Relaxed structures from a DFT study of C on Si's site at the 90° Shockley partial in Si (Fd-3m)

They can include metastable forms and reference structures, such as a clean host or a free molecule. Learned potentials proposed many of the starting structures, and made any amorphous part.

The defect in the dipole's cell (CSi575), relaxed in r2SCAN:
576
Lattice="18.8602 -18.9094 0.0129 21.0645 18.9094 -0.0214 0 0 15.3992" pbc="T T T"
Si 19.641 -16.149 0.017
Si 21.829 -15.346 0.018
Si 15.072 -12.997 0.013
Si 21.739 -12.989 0.013
Si 17.294 -12.201 0.015
Si 23.924 -12.157 0.012
Si 10.549 -9.869 0.016
Si 17.264 -9.835 0.012
Si 23.9 -9.816 0.008
Si 19.491 -9.049 0.01
Si 19.525 -6.688 0.011
Si 8.258 -5.884 0.01
Si 15.071 -5.893 0.007
Si 21.755 -5.9 0.007
Si 28.345 -5.925 0.02
Si 15.173 -3.525 0.007
Si 3.672 -2.759 0.019
Si 17.45 -2.754 0.007
Si 17.743 -0.404 0.015
Si 1.078 0.396 0.028
Si 19.983 0.397 -0.003
Si 20.262 2.747 0.008
Si 34.015 2.7 0.009
Si 7.341 2.796 0
Si 13.743 2.904 0.017
Si 29.337 3.41 0.036
Si 22.514 3.537 0.007
Si 36.224 3.547 0.001
Si 15.954 3.609 0.008
Si 29.364 5.813 0.017
Si 16.014 5.944 0.009
Si 22.619 5.897 0.005
Si 31.608 6.637 -0.002
Si 18.226 6.711 0.004
Si 24.865 6.667 0.008
Si 24.894 9.037 0.004
Si 18.246 9.057 0.005
Si 13.843 9.831 0.022
Si 20.455 9.847 -0.001
Si 27.128 9.823 0.014
Si 20.417 12.203 -0.005
Si 27.102 12.201 0.001
Si 16.011 12.944 -0.016
Si 22.627 12.991 -0.005
Si 22.527 15.351 -0.009
Si 30.589 -2.871 0.148
Si 3.345 -0.398 0.079
Si 7.629 0.432 0.071
Si 13.822 12.16 0.058
Si 13.351 0.621 0.264
Si 31.13 -0.628 0.654
Si 11.136 0.624 1.255
Si 33.332 -0.61 1.656
Si 11.723 -3.421 1.808
Si 10.578 2.876 1.758
Si 16.323 -16.148 1.939
Si 18.524 -15.345 1.942
Si 18.423 -12.988 1.937
Si 25.024 -12.957 1.923
Si 13.898 -12.255 1.937
Si 20.63 -12.197 1.936
Si 13.895 -9.862 1.929
Si 20.599 -9.841 1.933
Si 27.185 -9.815 1.907
Si 16.135 -9.06 1.939
Si 29.401 -9.085 1.925
Si 9.431 -9.045 1.942
Si 22.807 -9.041 1.935
Si 29.397 -6.769 1.934
Si 16.171 -6.682 1.941
Si 22.839 -6.692 1.932
Si 9.435 -6.638 1.93
Si 18.421 -5.905 1.937
Si 25.055 -5.911 1.924
Si 11.688 -5.822 1.87
Si 25.153 -3.561 1.925
Si 4.826 -3.537 1.949
Si 18.545 -3.542 1.934
Si 33.735 -2.9 1.924
Si 20.807 -2.755 1.917
Si 27.367 -2.8 1.913
Si 14.064 -2.694 1.912
Si 21.057 -0.403 1.913
Si 27.615 -0.446 1.883
Si 23.328 0.379 1.863
Si 37.701 0.4 1.909
Si 23.628 2.728 1.917
Si 4.075 2.761 1.933
Si 16.968 2.759 1.939
Si 32.733 3.381 1.927
Si 19.196 3.545 1.936
Si 25.926 3.46 1.908
Si 6.226 3.61 1.905
Si 12.708 3.749 1.916
Si 25.995 5.844 1.917
Si 32.722 5.797 1.919
Si 19.297 5.901 1.931
Si 12.726 6.06 1.921
Si 14.947 6.744 1.933
Si 21.524 6.692 1.931
Si 8.341 6.773 1.862
Si 28.268 9.019 1.936
Si 14.948 9.07 1.943
Si 21.554 9.053 1.928
Si 23.782 9.836 1.928
Si 17.148 9.851 1.927
Si 17.11 12.194 1.923
Si 23.752 12.204 1.924
Si 19.302 12.988 1.919
Si 25.976 13.005 1.926
Si 19.183 15.338 1.901
Si 21.375 16.139 1.908
Si 21.074 18.5 1.922
Si 31.591 -6.014 2.022
Si 7.052 -2.706 1.957
Si 14.531 -0.363 2.013
Si 4.476 0.413 2
Si 16.752 0.404 1.964
Si 30.386 2.635 2.027
Si 28.254 6.616 1.957
Si 31.564 -3.693 2.085
Si 6.79 -0.338 2.106
Si 29.81 0.327 2.317
Si 11.234 -0.335 3.463
Si 34.246 0.334 3.673
Si 9.467 3.689 3.695
Si 26.088 -9.068 3.84
Si 12.778 -9.03 3.846
Si 12.796 -6.629 3.825
Si 10.659 -2.644 3.753
Si 24.303 -0.411 3.828
Si 36.559 -0.418 3.781
Si 26.523 0.349 3.783
Si 1.097 0.402 3.843
Si 33.986 2.701 3.826
Si 13.679 2.803 3.828
Si 22.533 3.528 3.847
Si 36.21 3.53 3.834
Si 22.633 5.893 3.849
Si 9.448 6.014 3.765
Si 24.885 6.657 3.847
Si 24.914 9.041 3.847
Si 20.406 12.194 3.847
Si 27.145 12.246 3.846
Si 22.614 12.982 3.845
Si 22.499 15.339 3.838
Si 18.096 16.144 3.835
Si 19.646 -16.148 3.867
Si 21.831 -15.343 3.869
Si 15.065 -13.012 3.857
Si 21.734 -12.992 3.862
Si 17.289 -12.213 3.86
Si 23.926 -12.193 3.858
Si 10.549 -9.873 3.862
Si 23.89 -9.85 3.856
Si 17.264 -9.847 3.859
Si 19.49 -9.059 3.858
Si 19.527 -6.699 3.857
Si 26.093 -6.742 3.852
Si 28.306 -6.037 3.856
Si 15.059 -5.866 3.864
Si 21.753 -5.905 3.857
Si 8.32 -5.806 3.863
Si 28.326 -3.733 3.866
Si 21.866 -3.551 3.854
Si 34.806 -3.612 3.878
Si 15.145 -3.488 3.87
Si 8.308 -3.389 3.853
Si 3.64 -2.769 3.863
Si 24.092 -2.762 3.851
Si 17.45 -2.742 3.867
Si 3.33 -0.407 3.869
Si 17.734 -0.392 3.923
Si 13.429 0.441 3.902
Si 20.008 0.391 3.875
Si 20.279 2.743 3.856
Si 26.993 2.678 3.878
Si 7.295 2.895 3.856
Si 15.901 3.559 3.858
Si 29.359 5.812 3.914
Si 15.988 5.911 3.859
Si 31.61 6.63 3.853
Si 18.205 6.691 3.853
Si 11.639 6.783 3.852
Si 18.231 9.042 3.851
Si 11.634 9.101 3.859
Si 13.854 9.817 3.878
Si 20.441 9.837 3.851
Si 27.151 9.85 3.854
Si 13.84 12.137 3.91
Si 16.016 12.956 3.861
Si 30.459 -2.876 4.02
Si 29.327 3.411 3.976
Si 7.702 0.605 4.123
Si 29.908 -0.627 4.529
Si 9.907 0.614 5.125
Si 27.702 -0.633 5.537
Si 10.444 2.86 5.629
Si 11.713 -3.431 5.737
Si 33.412 -0.433 5.71
Si 37.691 0.393 5.702
Si 8.355 6.754 5.716
Si 21.097 18.508 5.741
Si 16.299 -16.156 5.785
Si 18.507 -15.357 5.791
Si 18.413 -12.998 5.789
Si 25.023 -12.942 5.797
Si 13.942 -12.207 5.783
Si 20.622 -12.207 5.788
Si 20.589 -9.851 5.787
Si 13.917 -9.83 5.77
Si 27.192 -9.823 5.762
Si 9.429 -9.051 5.789
Si 22.796 -9.059 5.781
Si 29.396 -9.056 5.797
Si 16.153 -9.045 5.782
Si 16.186 -6.677 5.778
Si 22.821 -6.713 5.785
Si 29.395 -6.738 5.803
Si 9.434 -6.648 5.785
Si 31.6 -6.003 5.841
Si 18.433 -5.903 5.782
Si 25.032 -5.945 5.781
Si 11.681 -5.83 5.762
Si 4.811 -3.554 5.778
Si 25.102 -3.611 5.787
Si 18.558 -3.545 5.788
Si 27.308 -2.909 5.816
Si 20.819 -2.754 5.795
Si 33.691 -2.795 5.784
Si 7.022 -2.709 5.769
Si 14.025 -2.689 5.815
Si 21.079 -0.404 5.797
Si 4.315 0.407 5.82
Si 16.594 0.41 5.844
Si 23.32 0.391 5.783
Si 23.609 2.74 5.786
Si 4.079 2.773 5.782
Si 16.955 2.752 5.784
Si 19.192 3.538 5.776
Si 25.89 3.488 5.797
Si 32.86 3.504 5.785
Si 6.235 3.632 5.8
Si 12.653 3.604 5.76
Si 19.295 5.898 5.776
Si 25.981 5.864 5.788
Si 32.786 5.878 5.774
Si 12.693 5.954 5.773
Si 14.913 6.7 5.787
Si 21.525 6.683 5.773
Si 28.232 6.652 5.811
Si 14.931 9.038 5.802
Si 21.554 9.045 5.772
Si 28.259 9.04 5.787
Si 17.139 9.82 5.779
Si 23.782 9.825 5.77
Si 17.114 12.162 5.776
Si 23.748 12.193 5.766
Si 19.299 12.987 5.772
Si 25.969 12.99 5.769
Si 19.19 15.344 5.773
Si 21.384 16.143 5.77
Si 31.569 -3.683 5.892
Si 6.525 -0.372 5.883
Si 14.268 -0.326 5.945
Si 30.638 2.672 5.888
Si 31.229 0.365 6.171
Si 9.814 -0.369 7.31
Si 10.409 -2.679 7.595
Si 26.809 0.259 7.588
Si 34.516 0.368 7.598
Si 9.464 3.686 7.589
Si 9.44 6.011 7.645
Si 19.641 -16.149 7.717
Si 21.829 -15.346 7.718
Si 15.073 -12.995 7.713
Si 21.74 -12.988 7.713
Si 17.295 -12.2 7.716
Si 23.924 -12.157 7.713
Si 10.549 -9.868 7.716
Si 17.265 -9.834 7.713
Si 23.901 -9.815 7.709
Si 12.785 -9.052 7.696
Si 19.492 -9.048 7.713
Si 26.107 -9.031 7.688
Si 12.815 -6.665 7.674
Si 19.526 -6.687 7.713
Si 26.132 -6.692 7.708
Si 8.258 -5.884 7.709
Si 15.071 -5.892 7.704
Si 21.756 -5.899 7.712
Si 28.347 -5.928 7.727
Si 34.758 -3.628 7.71
Si 8.183 -3.51 7.696
Si 15.173 -3.525 7.702
Si 21.901 -3.543 7.732
Si 3.673 -2.758 7.719
Si 17.45 -2.754 7.704
Si 24.158 -2.763 7.74
Si 17.742 -0.404 7.713
Si 24.474 -0.422 7.653
Si 36.722 -0.411 7.662
Si 1.079 0.397 7.727
Si 19.982 0.397 7.695
Si 27.042 2.64 7.694
Si 20.262 2.747 7.706
Si 34.018 2.704 7.713
Si 7.341 2.797 7.702
Si 13.742 2.904 7.717
Si 22.514 3.537 7.707
Si 36.226 3.549 7.703
Si 15.954 3.609 7.707
Si 29.364 5.816 7.723
Si 16.014 5.944 7.71
Si 22.619 5.897 7.704
Si 31.61 6.638 7.698
Si 18.226 6.711 7.703
Si 24.865 6.667 7.706
Si 11.635 6.779 7.697
Si 24.894 9.037 7.701
Si 11.624 9.112 7.719
Si 18.246 9.057 7.705
Si 13.844 9.83 7.728
Si 20.455 9.847 7.698
Si 27.128 9.823 7.713
Si 20.418 12.204 7.696
Si 27.102 12.201 7.7
Si 16.012 12.947 7.692
Si 22.628 12.991 7.694
Si 22.528 15.352 7.691
Si 18.068 16.131 7.7
Si 28.382 -3.593 7.829
Si 3.345 -0.398 7.78
Si 7.629 0.432 7.771
Si 29.338 3.415 7.751
Si 13.822 12.159 7.756
Si 30.592 -2.863 7.854
Si 13.35 0.62 7.962
Si 31.135 -0.619 8.354
Si 11.135 0.622 8.954
Si 33.333 -0.601 9.358
Si 11.721 -3.422 9.505
Si 10.579 2.874 9.459
Si 16.326 -16.145 9.64
Si 18.527 -15.342 9.643
Si 18.426 -12.986 9.638
Si 25.028 -12.948 9.624
Si 13.898 -12.255 9.637
Si 20.633 -12.194 9.637
Si 13.893 -9.862 9.629
Si 20.601 -9.839 9.635
Si 27.189 -9.802 9.612
Si 16.133 -9.06 9.638
Si 9.431 -9.044 9.642
Si 22.81 -9.038 9.637
Si 16.167 -6.683 9.64
Si 22.835 -6.693 9.636
Si 9.435 -6.638 9.629
Si 18.415 -5.905 9.637
Si 25.048 -5.913 9.636
Si 11.687 -5.822 9.568
Si 4.83 -3.536 9.647
Si 18.525 -3.542 9.639
Si 20.779 -2.752 9.631
Si 14.06 -2.696 9.607
Si 21.05 -0.401 9.614
Si 23.323 0.383 9.566
Si 37.707 0.404 9.613
Si 23.623 2.733 9.62
Si 4.078 2.766 9.633
Si 16.967 2.758 9.637
Si 32.736 3.382 9.63
Si 19.195 3.546 9.633
Si 25.918 3.478 9.617
Si 6.228 3.617 9.605
Si 12.71 3.742 9.621
Si 32.722 5.798 9.62
Si 19.298 5.901 9.629
Si 25.991 5.857 9.621
Si 12.731 6.051 9.633
Si 14.949 6.744 9.635
Si 21.523 6.694 9.628
Si 8.344 6.782 9.566
Si 28.267 9.024 9.637
Si 14.951 9.071 9.647
Si 21.555 9.054 9.626
Si 17.151 9.849 9.629
Si 23.782 9.84 9.625
Si 17.112 12.192 9.627
Si 23.754 12.207 9.622
Si 19.304 12.988 9.622
Si 25.977 13.006 9.625
Si 19.199 15.339 9.614
Si 21.387 16.143 9.615
Si 21.079 18.504 9.626
Si 29.381 -9.019 9.663
Si 29.364 -6.677 9.693
Si 31.585 -6.01 9.713
Si 25.219 -3.574 9.687
Si 33.674 -2.895 9.663
Si 7.055 -2.705 9.655
Si 27.651 -0.538 9.651
Si 14.53 -0.367 9.709
Si 4.478 0.417 9.7
Si 16.75 0.404 9.661
Si 30.391 2.63 9.734
Si 28.252 6.622 9.659
Si 31.482 -3.696 9.826
Si 6.791 -0.337 9.806
Si 27.498 -2.938 9.94
Si 29.823 0.318 10.03
Si 11.234 -0.337 11.162
Si 34.246 0.339 11.373
Si 9.468 3.69 11.394
Si 12.776 -9.032 11.546
Si 26.131 -9.003 11.54
Si 12.792 -6.63 11.524
Si 10.66 -2.645 11.453
Si 24.299 -0.415 11.524
Si 36.559 -0.415 11.481
Si 1.103 0.409 11.545
Si 26.516 0.358 11.472
Si 33.989 2.703 11.527
Si 13.684 2.792 11.528
Si 22.526 3.536 11.545
Si 36.212 3.533 11.534
Si 22.63 5.9 11.548
Si 9.45 6.015 11.464
Si 24.879 6.674 11.544
Si 18.236 9.039 11.55
Si 24.911 9.052 11.545
Si 20.41 12.193 11.547
Si 27.145 12.249 11.546
Si 22.618 12.983 11.545
Si 22.512 15.34 11.539
Si 18.091 16.147 11.535
Si 19.654 -16.138 11.568
Si 21.841 -15.329 11.569
Si 15.065 -13.011 11.557
Si 21.749 -12.973 11.562
Si 17.288 -12.212 11.56
Si 23.943 -12.162 11.557
Si 10.547 -9.874 11.562
Si 17.262 -9.847 11.558
Si 23.922 -9.807 11.556
Si 19.487 -9.059 11.558
Si 19.519 -6.7 11.557
Si 26.159 -6.653 11.554
Si 15.055 -5.867 11.564
Si 21.742 -5.906 11.556
Si 8.321 -5.804 11.563
Si 28.309 -5.67 11.566
C 28.328 -3.713 11.58
Si 21.849 -3.552 11.553
Si 34.798 -3.612 11.577
Si 15.132 -3.489 11.57
Si 8.309 -3.388 11.553
Si 3.649 -2.767 11.563
Si 24.075 -2.77 11.551
Si 17.428 -2.741 11.567
Si 3.334 -0.405 11.569
Si 17.726 -0.391 11.622
Si 13.431 0.433 11.601
Si 19.999 0.396 11.573
Si 20.273 2.747 11.555
Si 26.988 2.686 11.575
Si 7.296 2.898 11.556
Si 15.902 3.557 11.557
Si 29.357 5.812 11.614
Si 15.992 5.909 11.559
Si 31.608 6.629 11.553
Si 18.208 6.689 11.553
Si 11.638 6.791 11.552
Si 11.631 9.113 11.559
Si 13.852 9.825 11.577
Si 20.445 9.837 11.551
Si 27.15 9.855 11.554
Si 13.83 12.147 11.608
Si 16.01 12.956 11.56
Si 30.143 -3.005 11.705
Si 29.324 3.411 11.675
Si 7.703 0.606 11.823
Si 29.879 -0.681 12.211
Si 9.907 0.613 12.824
Si 27.43 -3.012 13.196
Si 27.686 -0.675 13.188
Si 10.445 2.858 13.327
Si 25.171 -3.627 13.425
Si 11.711 -3.432 13.439
Si 33.626 -2.8 13.441
Si 33.401 -0.437 13.401
Si 37.692 0.395 13.401
Si 8.358 6.762 13.411
Si 21.099 18.511 13.439
Si 16.301 -16.155 13.484
Si 18.509 -15.355 13.49
Si 18.415 -12.996 13.488
Si 25.026 -12.934 13.494
Si 13.937 -12.212 13.482
Si 20.624 -12.205 13.487
Si 20.59 -9.85 13.484
Si 13.913 -9.834 13.47
Si 27.197 -9.812 13.457
Si 22.798 -9.057 13.479
Si 9.429 -9.05 13.489
Si 16.149 -9.048 13.481
Si 29.378 -8.997 13.462
Si 16.18 -6.679 13.479
Si 22.815 -6.715 13.48
Si 29.368 -6.654 13.454
Si 9.433 -6.647 13.485
Si 31.593 -5.999 13.547
Si 18.426 -5.904 13.482
Si 25.024 -5.95 13.469
Si 11.681 -5.83 13.463
Si 31.478 -3.683 13.538
Si 4.814 -3.553 13.479
Si 18.539 -3.546 13.482
Si 20.791 -2.752 13.48
Si 7.025 -2.708 13.47
Si 14.021 -2.691 13.519
Si 21.068 -0.402 13.491
Si 4.317 0.411 13.521
Si 16.592 0.409 13.546
Si 23.308 0.397 13.47
Si 23.602 2.746 13.48
Si 4.082 2.777 13.482
Si 16.955 2.752 13.485
Si 19.191 3.539 13.478
Si 25.878 3.513 13.479
Si 32.852 3.493 13.482
Si 6.238 3.638 13.499
Si 12.656 3.596 13.454
Si 12.699 5.944 13.461
Si 19.296 5.898 13.477
Si 25.975 5.882 13.48
Si 32.779 5.87 13.473
Si 14.914 6.701 13.484
Si 21.525 6.685 13.474
Si 28.23 6.656 13.508
Si 14.934 9.04 13.497
Si 21.555 9.046 13.473
Si 28.258 9.043 13.486
Si 17.142 9.818 13.475
Si 23.782 9.828 13.472
Si 17.114 12.159 13.47
Si 23.749 12.195 13.467
Si 19.3 12.987 13.469
Si 25.97 12.991 13.469
Si 19.2 15.345 13.461
Si 21.392 16.146 13.464
Si 6.526 -0.372 13.583
Si 14.267 -0.328 13.647
Si 30.63 2.645 13.574
Si 31.208 0.323 13.854
Si 9.814 -0.369 15.01
Si 26.782 0.279 15.224
Si 28.379 -3.587 15.332
Si 10.409 -2.678 15.297
Si 24.46 -0.421 15.335
Si 34.505 0.364 15.292
Si 27.034 2.654 15.35
Si 9.464 3.686 15.285
Si 9.44 6.01 15.338
Si 12.784 -9.053 15.397
Si 26.107 -9.032 15.384
Si 12.815 -6.666 15.375
Si 26.131 -6.693 15.395
Si 34.752 -3.633 15.355
Si 8.184 -3.509 15.398
Si 21.902 -3.544 15.387
Si 24.159 -2.765 15.364
Si 36.715 -0.412 15.355
Si 11.636 6.776 15.369
Si 11.625 9.108 15.366
Si 18.062 16.131 15.37
